Relaxed surfaces of CoF2 (Pbcn)

Miller indices refer to the conventional cell with roughly a = 4.6 Å, b = 5.7 Å, c = 5.2 Å. A slab's termination, or an adsorbate's site, needn't be the most stable one. Unless it was free, the lattice is the bulk crystal's, which may come from another functional.

A (110) slab (12 Co and 24 F atoms), relaxed in r2SCAN+rVV10:
36
Lattice="5.2718 0 0 0 7.2712 0 0 0 23.5699" pbc="T T F"
F 0.31 0.034 7.083
F 2.328 3.672 7.082
F 3.096 1.086 7.808
F 4.813 4.721 7.809
Co 3.895 2.894 7.879
Co 4.014 6.53 7.878
F 0.4 2.399 8.59
F 2.237 6.034 8.591
Co 1.303 0.597 8.695
Co 1.334 4.233 8.695
F 3.05 3.528 9.598
F 4.857 7.165 9.598
F 2.202 0.946 10.49
F 0.435 4.581 10.49
Co 3.945 0.242 11.334
Co 3.963 3.877 11.334
F 4.834 2.072 11.365
F 3.074 5.707 11.365
Co 1.327 1.523 12.235
F 2.198 3.329 12.205
Co 1.309 5.159 12.236
F 0.437 6.964 12.205
F 3.07 0.819 13.08
F 4.837 4.455 13.08
F 0.414 1.871 13.972
F 2.222 5.508 13.972
Co 3.969 1.168 14.875
Co 3.938 4.804 14.875
F 3.035 3.002 14.978
F 4.871 6.637 14.98
Co 1.258 2.507 15.691
Co 1.377 6.142 15.691
F 2.176 0.679 15.762
F 0.459 4.315 15.761
F 4.962 1.731 16.487
F 2.944 5.365 16.488

A (110) slab (12 Co and 24 F atoms), relaxed in r2SCAN+rVV10:
36
Lattice="5.2718 0 0 0 7.2712 0 0 0 23.7993" pbc="T T F"
F 1.577 1.517 6.697
F 1.059 5.152 6.697
Co 1.087 3.302 7.29
Co 1.549 6.937 7.29
F 4.583 2.832 7.767
F 3.325 6.467 7.767
F 0.47 0.091 8.877
F 2.166 3.727 8.877
Co 3.943 2.983 9.596
Co 3.965 6.618 9.596
F 3.03 1.188 9.718
F 4.878 4.824 9.718
F 0.427 2.437 10.515
F 2.209 6.073 10.515
Co 1.314 0.632 10.657
Co 1.322 4.267 10.657
F 3.097 3.539 11.366
F 4.811 7.175 11.366
F 2.175 0.979 12.433
F 0.461 4.614 12.434
Co 3.95 0.251 13.142
Co 3.958 3.887 13.142
F 4.844 2.081 13.284
F 3.063 5.716 13.284
F 2.242 3.33 14.082
F 0.394 6.965 14.082
Co 1.329 1.535 14.204
Co 1.307 5.171 14.204
F 3.106 0.791 14.922
F 4.802 4.427 14.922
F 0.689 1.687 16.033
F 1.947 5.322 16.033
Co 4.185 1.217 16.509
Co 3.723 4.852 16.509
F 3.695 3.001 17.102
F 4.213 6.637 17.102

A (111) slab (16 Co and 32 F atoms), relaxed in r2SCAN+rVV10:
48
Lattice="6.9145 0 0 2.8951 6.67 0 0 0 25.3747" pbc="T T F"
F 2.901 6.19 7.199
F 7.094 5.77 7.409
F 4.925 3.862 7.585
F 1.892 3.417 8.043
Co 6.79 3.979 8.007
Co 5.418 0.434 8.09
F 6.785 1.893 8.301
Co 3.416 4.783 8.436
Co 1.808 1.494 8.667
F 3.861 1.464 8.863
F 4.754 6.279 9.179
F 8.944 5.89 9.607
F 6.713 4.172 10
F 4.005 3.958 10.274
F 1.896 2.136 10.56
Co 3.917 2.045 10.856
Co 5.342 5.36 10.914
F 5.929 1.714 11.062
F 3.895 0.048 11.272
Co 8.806 6.389 11.523
Co 7.333 3.076 11.57
F 3.908 6.33 11.913
F 8.698 4.485 12.133
F 5.979 4.256 12.534
F 3.83 2.414 12.84
F 1.111 2.185 13.242
F 5.901 0.34 13.462
Co 2.476 3.594 13.805
Co 1.004 0.28 13.852
F 5.914 6.622 14.103
F 3.881 4.955 14.312
Co 4.467 1.31 14.46
Co 5.893 4.625 14.518
F 7.914 4.534 14.815
F 5.804 2.712 15.101
F 3.096 2.498 15.375
F 0.865 0.78 15.767
F 5.055 0.391 16.195
F 5.949 5.206 16.512
Co 8.001 5.176 16.708
Co 6.394 1.887 16.938
F 3.024 4.776 17.074
F 7.918 3.253 17.332
Co 4.392 6.235 17.285
Co 3.02 2.691 17.367
F 4.884 2.808 17.79
F 2.715 0.9 17.966
F 6.909 0.48 18.176

A (221) slab (28 Co and 56 F atoms), relaxed in r2SCAN+rVV10:
84
Lattice="7.2712 0 0 -2.7531 11.1178 0 0 0 26.6986" pbc="T T F"
F 6.576 1.28 7.163
F 5.251 3.492 7.97
F 3.883 0.915 8.085
F 0.054 9.432 8.161
Co 2.038 0.059 8.438
Co 5.676 0.092 8.376
F 1.597 2.026 8.371
Co -0.292 2.767 8.419
Co 3.474 2.943 8.462
F 2.642 4.646 8.489
F -2.5 10.363 8.681
F 3.832 7.472 8.754
F 2.419 9.739 9.593
F 0.081 4.254 9.703
F 1.074 6.933 9.654
F 6.295 1.407 9.767
Co 2.934 6.096 9.789
Co -0.712 6.11 10.026
Co 0.622 8.924 9.989
Co 4.25 8.883 10.041
F -1.201 8.017 10.237
F 4.826 5.251 10.258
F -0.081 10.85 10.322
F 3.727 2.478 10.399
F 2.443 4.717 11.295
F 3.469 7.46 11.326
F 1.182 1.963 11.412
F 4.582 10.285 11.483
Co 2.986 1.109 11.711
Co 6.624 1.092 11.692
Co 0.657 3.915 11.685
Co 4.268 3.917 11.717
F 6.093 3.073 11.916
F -0.084 5.798 11.902
F 4.827 0.288 12.041
F 0.957 8.641 11.986
F 3.539 2.521 13.044
F 4.6 5.321 13.096
F -1.561 8.073 13.078
F -0.303 10.835 13.084
Co 0.245 7.234 13.29
Co 3.864 7.226 13.266
Co -2.099 10.01 13.433
Co 1.52 10.002 13.409
F -0.082 0.798 13.603
F 2.068 6.401 13.614
F 3.326 9.163 13.621
F 0.979 3.597 13.655
F -0.309 5.83 14.658
F 0.808 8.595 14.713
F 4.602 0.321 14.797
F 5.697 3.045 14.783
Co 0.25 2.202 14.982
Co 3.861 2.203 15.014
Co 1.532 5.009 14.988
Co 5.165 5.026 15.006
F 4.454 6.951 15.215
F 3.336 4.156 15.286
F 2.075 1.401 15.403
F -1.704 9.776 15.373
F 0.792 3.64 16.299
F 6.964 0.867 16.44
F 1.846 6.386 16.377
F 2.966 9.22 16.461
Co 5.23 0.008 16.672
Co 1.143 8.313 16.709
Co 4.787 8.353 16.657
Co 1.584 0.023 16.91
F 5.494 4.711 16.932
F 4.437 1.864 16.995
F 0.691 10.303 17.044
F -0.654 7.497 17.106
F -2.067 9.764 17.945
F 4.265 6.873 18.018
F 1.876 1.473 18.209
Co 1.044 3.176 18.237
Co 4.81 3.351 18.28
F 2.921 4.092 18.327
Co -1.158 6.026 18.323
Co 2.48 6.059 18.26
F 1.711 7.804 18.538
F 0.635 5.203 18.613
F 6.538 2.626 18.728
F 5.213 4.838 19.536
